Relaxed point defects in TaNCl2 (C2/m)

Each is one defect in a periodic cell, named by the atoms that it adds and removes. Nearby atoms may have rearranged, and its site needn't be the most stable one. Unless it was free, the lattice is the bulk crystal's, which may come from another functional.

One interstitial N atom (Cl24N13Ta12, charge -2, atomic moments summing to 0.8 μB), loosely relaxed in r2SCAN+rVV10:
49
Lattice="-2.6426 5.9685 -7.2752 -2.6426 -5.9685 -7.2752 -11.4112 0 0.3122" pbc="T T T"
Ta -15.032 0.028 -13.978
N -9.083 0.028 -14.005
Cl -5.783 0.038 -12.749
Cl -14.204 0.024 -11.739
Cl -8.384 2.01 -11.55
Cl -8.383 -1.952 -11.547
Cl -10.723 -3.607 -9.917
Cl -5.28 -1.934 -9.912
Cl -5.283 2.007 -9.908
Cl -10.944 0.033 -9.801
Cl -7.85 -3.941 -8.598
Cl -7.91 0.032 -8.562
Cl -7.849 3.997 -8.594
Cl -13.667 -1.892 -8.469
Cl -13.668 1.956 -8.465
Ta -10.252 -3.983 -7.702
Ta -4.653 -1.976 -7.709
Ta -4.653 2.033 -7.704
Ta -10.25 4.038 -7.698
Ta -10.277 0.028 -7.609
N -4.749 -3.949 -7.397
N -4.711 0.029 -7.36
N -4.751 4.006 -7.39
N -10.342 -1.95 -7.247
N -10.341 2.006 -7.243
N -12.049 -3.941 -6.925
N -12.047 3.996 -6.922
N -6.384 -1.954 -6.809
N -6.384 2.009 -6.803
N -12.031 0.028 -6.717
Ta -6.457 -4.02 -6.451
Ta -12.127 -1.992 -6.455
Ta -12.126 2.048 -6.453
Ta -6.437 0.028 -6.434
Ta -6.457 4.078 -6.445
Cl -3.109 -1.987 -5.703
Cl -3.108 2.039 -5.701
Cl -8.859 -3.978 -5.553
Cl -8.821 0.025 -5.475
Cl -8.859 4.037 -5.549
Cl -11.546 -2.156 -4.252
Cl -5.758 0.02 -4.25
Cl -11.549 2.204 -4.25
Cl -2.551 0.028 -2.705
Cl -8.082 -2.301 -2.639
Cl -10.174 0.033 -2.204
N -11.395 0.018 -0.468
Ta -1.832 0.027 -0.52
N -7.719 0.028 -0.201

One interstitial Ta atom (Cl24N12Ta13, charge +5), loosely relaxed in r2SCAN+rVV10:
49
Lattice="-2.6426 5.9685 -7.2752 -2.6426 -5.9685 -7.2752 -11.4112 0 0.3122" pbc="T T T"
N -8.81 0.025 -14.18
Ta -14.644 -0.024 -13.51
Cl -5.728 -0.107 -13.089
Cl -8.374 -1.989 -11.918
Cl -8.437 2.036 -11.691
Cl -13.951 -0.059 -11.387
Cl -5.539 -1.982 -10.293
Cl -5.234 1.771 -10.102
Cl -11.005 -0.03 -9.853
Cl -13.783 2.316 -8.766
Cl -7.929 3.982 -8.77
Cl -7.966 -4.101 -8.643
Cl -7.965 0.122 -8.642
Cl -13.797 -1.99 -8.284
Ta -4.838 -1.99 -8.19
N -4.857 3.976 -8.203
Ta -10.329 -4.002 -7.714
Ta -10.331 0.02 -7.713
Ta -4.46 1.729 -7.723
Ta -10.297 3.978 -7.726
N -4.676 -3.852 -7.535
N -4.679 -0.128 -7.534
N -10.464 -1.991 -7.297
N -10.39 1.995 -7.312
N -6.425 -1.991 -6.994
N -6.168 1.963 -6.903
Ta -6.481 3.977 -6.785
N -12.073 -4.014 -6.692
N -12.073 0.031 -6.692
N -12.018 3.98 -6.703
Ta -6.568 -3.931 -6.525
Ta -6.568 -0.051 -6.525
Ta -12.143 -1.992 -6.384
Ta -12.008 2.013 -6.241
Cl -3.09 2.089 -5.808
Cl -8.672 3.974 -5.73
Cl -8.795 -4 -5.579
Cl -8.798 0.017 -5.58
Cl -2.765 -1.984 -4.94
Cl -5.799 -0.059 -4.415
Cl -11.102 -2.007 -4.204
Cl -11.311 2.043 -4.117
Cl -2.601 0.219 -2.823
Ta -1.542 -1.987 -2.711
Cl -8.284 -1.982 -2.609
Cl -8.363 2.021 -2.578
Cl -11.146 -0.333 -1.505
Ta -1.819 0.259 -0.449
N -7.743 -0.007 -0.033

One interstitial Ta atom (Cl24N12Ta13, charge +4, atomic moments summing to 0.8 μB), loosely relaxed in r2SCAN+rVV10:
49
Lattice="-2.6426 5.9685 -7.2752 -2.6426 -5.9685 -7.2752 -11.4112 0 0.3122" pbc="T T T"
N -8.874 0.056 -14.221
Ta -14.603 -0.044 -13.446
Cl -5.697 -0.08 -13.193
Cl -8.344 -1.96 -11.941
Cl -8.369 2.052 -11.687
Cl -13.912 -0.118 -11.323
Cl -5.484 -1.949 -10.28
Cl -5.088 1.89 -10.145
Cl -10.969 -0.126 -9.802
Cl -7.909 3.978 -8.787
Cl -7.984 -4.029 -8.644
Cl -7.967 0.139 -8.636
Cl -13.568 1.987 -8.517
Cl -13.743 -2.021 -8.266
Ta -4.813 -1.983 -8.156
N -4.777 3.999 -8.12
Ta -4.46 1.775 -7.772
Ta -10.305 -4.035 -7.681
Ta -10.288 3.97 -7.706
Ta -10.315 -0.02 -7.645
N -4.672 -3.841 -7.507
N -4.65 -0.107 -7.51
N -10.431 1.979 -7.338
N -10.44 -2.034 -7.236
N -6.439 -1.969 -7.035
N -6.193 1.96 -6.956
Ta -6.415 3.978 -6.822
N -12.058 -4.058 -6.672
N -12.032 4.008 -6.746
N -12.047 -0.028 -6.642
Ta -6.537 -0.027 -6.559
Ta -6.509 -3.908 -6.522
Ta -12.14 -2.043 -6.351
Ta -12.115 1.995 -6.372
Cl -3.168 2.116 -5.777
Cl -8.655 3.887 -5.749
Cl -8.757 -3.99 -5.55
Cl -8.801 0.016 -5.57
Cl -2.804 -1.813 -5.052
Cl -5.827 -0.021 -4.419
Cl -11.492 2.076 -4.19
Cl -11.193 -2.255 -4.102
Ta -1.637 -1.714 -2.803
Cl -2.865 0.326 -2.817
Cl -8.279 -1.942 -2.596
Cl -8.404 1.972 -2.534
Cl -11.232 -0.274 -1.705
Ta -1.893 0.208 -0.538
N -7.686 -0.022 0.035

Cl in place of one N atom (Cl25N11Ta12, charge +1, atomic moments summing to 0.8 μB), loosely relaxed in r2SCAN+rVV10:
48
Lattice="-2.6426 5.9685 -7.2752 -2.6426 -5.9685 -7.2752 -11.4112 0 0.3122" pbc="T T T"
Ta -14.718 -0.003 -13.667
Cl -5.711 -0.003 -13.185
Cl -8.423 -1.749 -11.759
Cl -8.426 1.734 -11.76
Cl -14.064 -0.007 -11.499
Cl -5.184 -1.951 -9.917
Cl -5.184 1.948 -9.919
Cl -10.872 -0.001 -9.733
Cl -8.018 -3.408 -8.69
Cl -8.019 3.401 -8.69
Cl -7.85 -0.004 -8.49
Cl -13.59 -1.992 -8.419
Cl -13.59 1.986 -8.421
Ta -10.292 -3.967 -7.709
Ta -4.485 -1.984 -7.741
Ta -4.485 1.978 -7.744
Ta -10.291 3.962 -7.71
N -4.881 -4.144 -7.594
Ta -10.214 -0.002 -7.551
N -4.879 4.139 -7.595
N -4.569 -0.003 -7.519
N -10.369 -1.988 -7.221
N -10.37 1.983 -7.221
N -12.027 -3.994 -6.775
N -6.258 -1.959 -6.761
N -6.259 1.953 -6.766
N -12.028 3.988 -6.777
Ta -6.528 -3.805 -6.592
N -12.011 -0.003 -6.634
Ta -6.527 3.8 -6.592
Ta -6.281 -0.002 -6.406
Ta -12.094 -1.997 -6.333
Ta -12.095 1.994 -6.334
Cl -3.113 -2.199 -5.687
Cl -3.114 2.188 -5.688
Cl -8.825 -4.065 -5.602
Cl -8.824 4.059 -5.602
Cl -8.693 -0.002 -5.48
Cl -11.443 -2.117 -4.156
Cl -5.602 0.002 -4.237
Cl -11.444 2.107 -4.157
Cl -2.359 0.004 -3.006
Cl -8.337 -2.054 -2.605
Cl -8.339 2.057 -2.603
Cl -10.868 -0.001 -1.366
Ta -1.679 -0.002 -0.846
Cl -4.417 -0.004 -0.39
N -7.724 -0.002 -0.13

Cl in place of one Ta atom (Cl25N12Ta11, charge -2), loosely relaxed in r2SCAN+rVV10:
48
Lattice="-2.6426 5.9685 -7.2752 -2.6426 -5.9685 -7.2752 -11.4112 0 0.3122" pbc="T T T"
N -8.971 0.072 -14.25
Ta -14.752 -0.086 -13.618
Cl -5.73 0.121 -12.987
Cl -8.489 2.055 -11.727
Cl -8.387 -1.844 -11.648
Cl -14.073 -0.044 -11.426
Cl -5.215 -1.88 -10.044
Cl -11.067 -0.166 -10.04
Cl -5.068 2.158 -9.942
Cl -7.535 0.349 -8.785
Cl -7.927 -3.881 -8.703
Cl -7.871 4.004 -8.627
Cl -13.633 -2.07 -8.463
Cl -13.541 1.943 -8.429
Cl -9.953 -0.864 -8.301
Ta -4.569 -1.873 -7.856
Ta -10.359 -4.164 -7.667
Ta -4.441 2.046 -7.722
Ta -10.296 3.8 -7.615
N -4.671 -3.913 -7.513
N -10.647 -2.034 -7.49
N -4.583 0.058 -7.444
N -4.609 4.071 -7.424
N -10.368 1.956 -7.181
N -6.332 -1.914 -7.007
N -6.216 2.074 -6.851
N -11.995 -4.043 -6.721
Ta -6.437 -3.901 -6.67
N -12.058 3.942 -6.719
Ta -6.491 0.086 -6.611
Ta -6.386 4.042 -6.576
N -12.366 -0.052 -6.464
Ta -12.314 -1.844 -6.274
Ta -12.023 1.871 -6.333
Cl -8.847 -3.858 -5.67
Cl -3.194 -2.109 -5.663
Cl -8.624 -0.103 -5.617
Cl -3.097 2.132 -5.641
Cl -8.743 3.97 -5.576
Cl -5.66 0.031 -4.432
Cl -11.393 -2.048 -4.186
Cl -11.405 2.01 -4.105
Cl -2.56 0.021 -2.761
Cl -8.281 -2.093 -2.555
Cl -8.325 1.843 -2.611
Cl -10.964 -0.03 -1.187
Ta -1.913 0.071 -0.567
N -7.724 -0.089 -0.007

Cl in place of one Ta atom (Cl25N12Ta11, charge -4), loosely relaxed in r2SCAN+rVV10:
48
Lattice="-2.6426 5.9685 -7.2752 -2.6426 -5.9685 -7.2752 -11.4112 0 0.3122" pbc="T T T"
N -8.937 0.03 -14.135
Ta -14.666 -0.051 -13.561
Cl -5.773 0.047 -12.922
Cl -8.337 2.158 -11.709
Cl -8.391 -1.983 -11.614
Cl -14.14 -0.055 -11.321
Cl -10.911 0.536 -10.659
Cl -5.192 -1.986 -9.99
Cl -5.152 2.104 -9.943
Cl -10.631 -0.814 -9.085
Cl -7.653 0.122 -8.719
Cl -7.88 -4.014 -8.65
Cl -7.853 4.037 -8.59
Cl -13.623 -2.097 -8.473
Cl -13.583 2.015 -8.467
Ta -4.502 -1.91 -7.788
Ta -4.479 1.984 -7.733
Ta -10.379 -3.968 -7.59
Ta -10.31 3.851 -7.553
N -4.638 -3.959 -7.467
N -4.584 0.027 -7.453
N -4.622 4.015 -7.396
N -10.453 -2.055 -7.311
N -10.384 1.982 -7.271
N -6.296 -1.956 -6.979
N -6.262 2.022 -6.892
N -12.084 -4.039 -6.67
N -12.059 3.953 -6.671
Ta -6.398 -3.926 -6.615
N -12.39 -0.043 -6.553
Ta -6.559 0.028 -6.645
Ta -6.388 3.994 -6.547
Ta -12.095 -1.875 -6.357
Ta -12.033 1.811 -6.392
Cl -3.143 -2.081 -5.684
Cl -3.113 2.092 -5.661
Cl -8.748 -3.735 -5.635
Cl -8.625 -0.032 -5.561
Cl -8.733 3.853 -5.524
Cl -5.641 0.001 -4.462
Cl -11.401 -2.004 -4.139
Cl -11.402 1.925 -4.144
Cl -2.554 -0.007 -2.681
Cl -8.261 -1.907 -2.508
Cl -8.324 1.783 -2.534
Cl -10.966 -0.046 -1.13
Ta -1.878 0.026 -0.477
N -7.678 -0.026 0.154

Cl in place of one Ta atom (Cl25N12Ta11, charge -1, atomic moments summing to 0.7 μB), loosely relaxed in r2SCAN+rVV10:
48
Lattice="-2.6426 5.9685 -7.2752 -2.6426 -5.9685 -7.2752 -11.4112 0 0.3122" pbc="T T T"
N -8.964 0.083 -14.236
Ta -14.767 -0.111 -13.643
Cl -5.699 0.135 -12.993
Cl -8.468 2.073 -11.702
Cl -8.405 -1.836 -11.639
Cl -14.081 -0.061 -11.457
Cl -5.24 -1.886 -10.068
Cl -11.121 -0.138 -10.063
Cl -5.078 2.166 -9.944
Cl -7.54 0.349 -8.782
Cl -7.928 -3.859 -8.677
Cl -7.873 4.005 -8.624
Cl -13.645 -2.149 -8.438
Cl -13.532 1.943 -8.424
Cl -10.002 -0.782 -8.311
Ta -4.601 -1.858 -7.894
Ta -4.459 2.052 -7.731
Ta -10.305 -4.17 -7.648
Ta -10.275 3.792 -7.639
N -4.657 -3.896 -7.489
N -10.66 -1.937 -7.508
N -4.594 0.062 -7.47
N -4.604 4.081 -7.418
N -10.416 1.9 -7.268
N -6.334 -1.906 -6.994
N -6.215 2.08 -6.844
N -11.936 -4.021 -6.678
N -11.996 3.925 -6.679
Ta -6.416 -3.885 -6.64
Ta -6.503 0.094 -6.603
Ta -6.38 4.049 -6.567
N -12.296 -0.134 -6.461
Ta -12.046 1.807 -6.352
Ta -12.37 -1.996 -6.229
Cl -3.075 2.094 -5.66
Cl -8.847 -3.839 -5.649
Cl -3.188 -1.998 -5.635
Cl -8.64 -0.077 -5.613
Cl -8.766 3.934 -5.596
Cl -5.66 0.045 -4.43
Cl -11.424 -2.122 -4.164
Cl -11.379 1.95 -4.152
Cl -2.549 0.048 -2.752
Cl -8.284 -2.067 -2.559
Cl -8.309 1.915 -2.577
Cl -10.934 -0.031 -1.18
Ta -1.918 0.083 -0.558
N -7.726 -0.084 -0.065

Cl in place of one Ta atom (Cl25N12Ta11, charge -3, atomic moments summing to 0.8 μB), loosely relaxed in r2SCAN+rVV10:
48
Lattice="-2.6426 5.9685 -7.2752 -2.6426 -5.9685 -7.2752 -11.4112 0 0.3122" pbc="T T T"
N -8.972 0.068 -14.223
Ta -14.747 -0.122 -13.616
Cl -5.755 0.114 -12.985
Cl -8.462 2.087 -11.728
Cl -8.395 -1.837 -11.623
Cl -14.142 -0.102 -11.415
Cl -11.113 0.278 -10.273
Cl -5.228 -1.883 -10.019
Cl -5.074 2.171 -9.925
Cl -7.498 0.372 -8.774
Cl -7.924 -3.921 -8.687
Cl -7.858 4.002 -8.612
Cl -13.649 -2.083 -8.492
Cl -9.879 -0.965 -8.402
Cl -13.561 1.962 -8.433
Ta -4.555 -1.867 -7.826
Ta -4.44 2.044 -7.705
Ta -10.397 -4.133 -7.628
Ta -10.291 3.801 -7.607
N -4.678 -3.916 -7.509
N -10.643 -2.079 -7.47
N -4.573 0.061 -7.431
N -4.613 4.068 -7.407
N -10.354 1.949 -7.194
N -6.332 -1.911 -6.994
N -6.213 2.073 -6.823
N -12.043 -4.078 -6.699
Ta -6.443 -3.897 -6.661
N -12.066 3.91 -6.73
Ta -6.506 0.085 -6.602
Ta -6.385 4.038 -6.552
N -12.371 -0.063 -6.523
Ta -12.011 1.835 -6.357
Ta -12.257 -1.868 -6.341
Cl -8.835 -3.867 -5.659
Cl -3.188 -2.107 -5.68
Cl -8.605 -0.078 -5.573
Cl -3.088 2.134 -5.633
Cl -8.74 3.942 -5.563
Cl -5.621 0.025 -4.429
Cl -11.413 -2.054 -4.189
Cl -11.397 1.965 -4.122
Cl -2.566 0.017 -2.747
Cl -8.33 1.798 -2.587
Cl -8.265 -2.054 -2.548
Cl -10.975 -0.06 -1.186
Ta -1.92 0.072 -0.546
N -7.731 -0.1 0.024

N in place of one Cl atom (Cl23N13Ta12, charge -2), loosely relaxed in r2SCAN+rVV10:
48
Lattice="-2.6426 5.9685 -7.2752 -2.6426 -5.9685 -7.2752 -11.4112 0 0.3122" pbc="T T T"
N -8.897 0.001 -14.149
Ta -15.167 -0.002 -13.656
N -5.577 0 -13.596
Cl -8.38 -2.008 -11.644
Cl -8.381 1.999 -11.647
Cl -14.26 -0.004 -11.534
Cl -5.236 -1.973 -10.013
Cl -5.236 1.973 -10.016
Cl -10.96 0 -9.827
Cl -7.89 -3.989 -8.635
Cl -7.925 -0.002 -8.631
Cl -7.891 3.991 -8.636
Cl -13.613 -1.96 -8.495
Cl -13.614 1.955 -8.497
Ta -4.592 -1.995 -7.81
Ta -4.594 1.994 -7.813
Ta -10.312 -4.073 -7.641
Ta -10.306 -0.001 -7.623
Ta -10.313 4.07 -7.644
N -4.647 -3.956 -7.459
N -4.678 0 -7.462
N -4.648 3.956 -7.463
N -10.382 -1.992 -7.275
N -10.382 1.991 -7.277
N -6.341 -1.987 -6.924
N -6.343 1.986 -6.927
N -12.075 -3.995 -6.776
N -12.075 3.991 -6.779
N -12.045 -0.002 -6.724
Ta -6.389 -4.033 -6.581
Ta -6.418 0.001 -6.561
Ta -6.388 4.036 -6.584
Ta -12.122 -2.019 -6.414
Ta -12.123 2.017 -6.417
Cl -3.109 -1.964 -5.733
Cl -3.11 1.965 -5.736
Cl -8.793 -4.006 -5.576
Cl -8.796 0 -5.551
Cl -8.793 4.003 -5.581
Cl -5.753 -0.001 -4.368
Cl -11.482 -2.061 -4.215
Cl -11.484 2.053 -4.217
Cl -2.503 0.007 -2.659
Cl -8.28 -2.03 -2.589
Cl -8.278 2.036 -2.587
Cl -10.903 0 -1.484
Ta -1.633 -0.001 -0.397
N -7.709 -0.001 -0.097

N in place of one Cl atom (Cl23N13Ta12, charge -1, atomic moments summing to 0.7 μB), loosely relaxed in r2SCAN+rVV10:
48
Lattice="-2.6426 5.9685 -7.2752 -2.6426 -5.9685 -7.2752 -11.4112 0 0.3122" pbc="T T T"
N -8.914 -0.001 -14.176
Ta -15.059 0 -13.692
N -5.61 0.001 -13.643
Cl -8.406 -1.991 -11.642
Cl -8.405 1.982 -11.641
Cl -14.282 -0.003 -11.538
Cl -5.233 -2.001 -9.999
Cl -5.233 2.002 -10
Cl -10.952 0.002 -9.812
Cl -7.895 -3.978 -8.623
Cl -7.915 -0.002 -8.623
Cl -7.895 3.979 -8.624
Cl -13.603 -1.956 -8.485
Cl -13.604 1.955 -8.485
Ta -4.571 -1.99 -7.803
Ta -4.572 1.988 -7.804
Ta -10.316 -4.055 -7.648
Ta -10.29 -0.001 -7.619
Ta -10.317 4.053 -7.649
N -4.656 0 -7.463
N -4.607 -3.977 -7.429
N -4.608 3.975 -7.429
N -10.387 -1.994 -7.268
N -10.387 1.994 -7.269
N -6.313 -1.994 -6.915
N -6.314 1.992 -6.917
N -12.092 -3.999 -6.779
N -12.092 3.997 -6.78
N -12.035 -0.001 -6.707
Ta -6.392 -4.028 -6.571
Ta -6.415 0 -6.564
Ta -6.392 4.027 -6.572
Ta -12.128 -2.003 -6.399
Ta -12.128 2.002 -6.399
Cl -3.1 -1.963 -5.717
Cl -3.1 1.963 -5.718
Cl -8.794 -4.026 -5.585
Cl -8.785 0 -5.554
Cl -8.795 4.023 -5.586
Cl -5.76 -0.002 -4.371
Cl -11.474 -2.074 -4.212
Cl -11.474 2.066 -4.213
Cl -2.547 0.006 -2.726
Cl -8.277 -2.037 -2.582
Cl -8.277 2.042 -2.581
Cl -10.93 -0.001 -1.494
Ta -1.757 -0.001 -0.512
N -7.745 0 -0.102

N in place of one Ta atom (Cl24N13Ta11, charge +2), loosely relaxed in r2SCAN+rVV10:
48
Lattice="-2.6426 5.9685 -7.2752 -2.6426 -5.9685 -7.2752 -11.4112 0 0.3122" pbc="T T T"
N -8.929 0.104 -14.153
Ta -14.827 0.003 -13.541
Cl -5.68 0.231 -12.944
Cl -8.406 2.191 -11.669
Cl -8.467 -1.852 -11.596
Cl -14.041 0.265 -11.435
Cl -5.243 -1.886 -10.117
Cl -5.264 2.227 -10.022
Cl -10.969 -0.104 -9.845
Cl -11.042 3.47 -9.472
N -10.063 -1.459 -9.008
Cl -7.91 -3.994 -8.734
Cl -13.51 -1.829 -8.648
Cl -7.848 0.245 -8.643
Cl -8.046 4.087 -8.435
Cl -13.605 1.884 -8.232
N -10.57 -1.91 -8.016
Ta -4.634 -1.832 -7.935
Ta -10.125 -4.303 -7.8
Ta -4.673 2.035 -7.849
N -4.683 0.093 -7.566
N -4.629 -3.883 -7.493
N -4.645 4.062 -7.373
Ta -10.315 3.8 -7.347
N -10.637 1.596 -7.159
N -6.339 -1.916 -7.04
N -11.325 0.657 -6.872
N -6.332 2.083 -6.855
N -11.873 -3.935 -6.775
Ta -12.139 -2.096 -6.678
Ta -6.365 -3.861 -6.568
Ta -6.634 0.072 -6.622
Ta -6.381 4.067 -6.511
N -12.074 4.011 -6.323
Ta -12.534 2.167 -6.035
Cl -2.892 -1.776 -5.948
Cl -8.848 -3.842 -5.723
Cl -8.653 -0.158 -5.488
Cl -3.291 2.055 -5.498
Cl -8.934 3.566 -5.416
Cl -11.3 -1.684 -4.62
Cl -5.624 -0.018 -4.51
Cl -11.585 1.783 -4.032
Cl -2.585 -0.004 -2.707
Cl -8.281 1.548 -2.634
Cl -10.896 -0.099 -1.108
Ta -1.927 0.091 -0.535
N -7.774 -0.157 -0.047

N in place of one Ta atom (Cl24N13Ta11, charge -2), loosely relaxed in r2SCAN+rVV10:
48
Lattice="-2.6426 5.9685 -7.2752 -2.6426 -5.9685 -7.2752 -11.4112 0 0.3122" pbc="T T T"
N -8.931 0.026 -14.151
Ta -14.708 -0.081 -13.668
Cl -5.719 0.066 -12.966
Cl -8.396 -2.007 -11.641
Cl -8.478 2.026 -11.638
Cl -14.053 -0.107 -11.464
Cl -5.322 -2.031 -10.07
Cl -5.159 2.098 -10.013
Cl -11.031 -0.289 -9.632
Cl -7.818 0.086 -8.684
Cl -7.829 4.079 -8.659
Cl -7.922 -4.003 -8.603
Cl -13.539 1.991 -8.57
Cl -13.718 -2.159 -8.481
Ta -4.642 -1.917 -7.897
N -10.713 -0.575 -7.768
Ta -4.519 1.962 -7.802
Ta -10.208 3.973 -7.708
Ta -10.352 -3.868 -7.608
N -10.646 -1.931 -7.57
N -4.667 0.007 -7.569
N -4.66 -3.937 -7.421
N -10.3 2.077 -7.433
N -4.6 4.013 -7.428
N -11.876 -0.18 -7.03
N -6.356 -1.963 -6.948
N -6.276 2.022 -6.94
N -11.993 3.958 -6.761
Ta -6.634 0.031 -6.654
N -12.02 -3.949 -6.608
Ta -6.421 -3.937 -6.579
Ta -11.934 1.895 -6.615
Ta -6.367 3.982 -6.569
Ta -12.318 -2.016 -6.309
Cl -3.011 1.895 -5.828
Cl -3.152 -1.87 -5.698
Cl -8.853 -3.821 -5.583
Cl -8.748 4.023 -5.604
Cl -8.665 -0.03 -5.518
Cl -5.645 0.057 -4.502
Cl -11.365 1.827 -4.383
Cl -11.463 -1.849 -4.195
Cl -2.542 0.06 -2.688
Cl -8.237 -1.855 -2.615
Cl -8.315 1.907 -2.544
Cl -10.934 0.045 -1.168
Ta -1.896 0.036 -0.486
N -7.751 0.056 -0.037

N in place of one Ta atom (Cl24N13Ta11, charge -4), loosely relaxed in r2SCAN+rVV10:
48
Lattice="-2.6426 5.9685 -7.2752 -2.6426 -5.9685 -7.2752 -11.4112 0 0.3122" pbc="T T T"
N -8.943 0.003 -14.14
Ta -14.629 0.002 -13.67
Cl -5.722 0.007 -12.96
Cl -8.424 -2.023 -11.629
Cl -8.421 2.026 -11.63
Cl -14.039 0.002 -11.445
Cl -5.224 -2.067 -10.008
Cl -5.225 2.079 -10.006
Cl -11.064 0.013 -9.753
Cl -7.799 0.004 -8.693
Cl -7.855 -3.998 -8.608
Cl -7.859 4.002 -8.604
Cl -13.643 -2.054 -8.539
Cl -13.646 2.065 -8.538
Ta -4.555 -1.939 -7.796
N -10.697 0.014 -7.823
Ta -4.556 1.946 -7.795
Ta -10.323 -3.963 -7.592
Ta -10.326 3.965 -7.586
N -4.676 0.003 -7.546
N -4.63 -3.975 -7.404
N -10.424 -2.016 -7.398
N -10.437 2.014 -7.407
N -4.63 3.982 -7.402
N -11.84 0.005 -7.09
N -6.321 -1.988 -6.929
N -6.321 1.994 -6.927
N -12.116 -3.987 -6.714
Ta -6.629 0.004 -6.653
N -12.124 3.996 -6.706
Ta -6.405 -3.96 -6.573
Ta -6.405 3.968 -6.572
Ta -12.051 -2 -6.509
Ta -12.06 2.012 -6.504
Cl -3.114 -1.865 -5.765
Cl -3.118 1.869 -5.762
Cl -8.771 -3.929 -5.545
Cl -8.665 0.004 -5.524
Cl -8.774 3.926 -5.544
Cl -5.665 0 -4.478
Cl -11.437 -1.859 -4.271
Cl -11.438 1.859 -4.27
Cl -2.564 0.003 -2.659
Cl -8.293 -1.89 -2.544
Cl -8.29 1.903 -2.549
Cl -10.973 0.004 -1.179
Ta -1.879 0.003 -0.456
N -7.595 0.002 -0.043

N in place of one Ta atom (Cl24N13Ta11, charge +3, atomic moments summing to 0.7 μB), loosely relaxed in r2SCAN+rVV10:
48
Lattice="-2.6426 5.9685 -7.2752 -2.6426 -5.9685 -7.2752 -11.4112 0 0.3122" pbc="T T T"
N -8.957 0.067 -14.159
Ta -14.882 0.007 -13.532
Cl -5.678 0.149 -12.929
Cl -8.43 -1.857 -11.564
Cl -8.393 2.105 -11.647
Cl -14.045 0.186 -11.448
Cl -5.303 -1.884 -10.085
Cl -5.259 2.172 -10.017
Cl -10.991 -0.179 -9.783
Cl -11.016 3.59 -9.576
N -10.145 -1.479 -8.926
Cl -7.92 -3.991 -8.733
Cl -13.577 -1.885 -8.62
Cl -7.907 0.207 -8.587
Cl -7.98 4.064 -8.539
Cl -13.558 1.795 -8.201
N -10.669 -1.917 -7.912
Ta -4.672 -1.848 -7.906
Ta -10.119 -4.202 -7.838
Ta -4.688 2.013 -7.842
N -4.651 -3.911 -7.492
N -4.705 0.076 -7.536
Ta -10.174 3.996 -7.516
N -4.641 4.042 -7.377
N -10.437 1.693 -7.248
N -6.357 -1.944 -6.979
N -11.115 0.793 -6.951
N -6.342 2.072 -6.854
N -11.91 -3.999 -6.748
Ta -12.278 -2.191 -6.617
Ta -6.647 0.054 -6.569
Ta -6.366 -3.9 -6.538
Ta -6.36 4.05 -6.476
N -11.969 3.981 -6.436
Ta -12.528 2.222 -6.037
Cl -3.002 -1.855 -5.888
Cl -8.861 -3.828 -5.731
Cl -3.225 2.113 -5.457
Cl -8.88 3.722 -5.494
Cl -8.661 -0.181 -5.427
Cl -11.349 -1.638 -4.647
Cl -5.613 0.007 -4.47
Cl -11.493 1.807 -4.097
Cl -2.606 -0.019 -2.732
Cl -8.301 1.63 -2.649
Cl -10.926 -0.109 -1.109
Ta -1.962 0.072 -0.564
N -7.798 -0.079 -0.094

N in place of one Ta atom (Cl24N13Ta11, charge +1, atomic moments summing to 0.7 μB), loosely relaxed in r2SCAN+rVV10:
48
Lattice="-2.6426 5.9685 -7.2752 -2.6426 -5.9685 -7.2752 -11.4112 0 0.3122" pbc="T T T"
N -8.942 0.084 -14.156
Ta -14.786 -0.036 -13.602
Cl -5.677 0.201 -12.973
Cl -8.408 2.169 -11.675
Cl -8.453 -1.864 -11.593
Cl -14.043 0.273 -11.473
Cl -5.227 -1.892 -10.099
Cl -5.292 2.201 -10.005
Cl -10.967 -0.048 -9.848
Cl -11.061 3.644 -9.558
N -10.047 -1.414 -9.009
Cl -7.887 -4.002 -8.741
Cl -7.811 0.233 -8.664
Cl -13.496 -1.788 -8.619
Cl -8.055 4.007 -8.438
Cl -13.653 1.993 -8.246
N -10.544 -1.868 -8.022
Ta -4.623 -1.846 -7.915
Ta -10.122 -4.328 -7.797
Ta -4.665 2.023 -7.833
N -4.628 -3.9 -7.491
N -4.676 0.078 -7.549
Ta -10.365 3.612 -7.372
N -4.655 4.043 -7.364
N -10.734 1.648 -7.163
N -6.337 -1.928 -7.036
N -11.837 -3.901 -6.779
N -11.398 0.625 -6.823
N -6.331 2.062 -6.825
Ta -12.085 -2.054 -6.665
Ta -6.368 -3.879 -6.581
Ta -6.635 0.06 -6.62
Ta -6.415 4.042 -6.503
N -12.053 3.979 -6.324
Ta -12.511 2.116 -6.009
Cl -2.865 -1.793 -5.941
Cl -8.83 -3.845 -5.726
Cl -8.677 -0.11 -5.526
Cl -3.301 1.988 -5.498
Cl -8.886 3.732 -5.422
Cl -11.29 -1.7 -4.575
Cl -5.648 -0.068 -4.497
Cl -11.603 1.86 -3.954
Cl -2.575 -0.04 -2.698
Cl -8.27 1.609 -2.649
Cl -10.896 -0.075 -1.126
Ta -1.931 0.055 -0.516
N -7.788 -0.16 -0.083
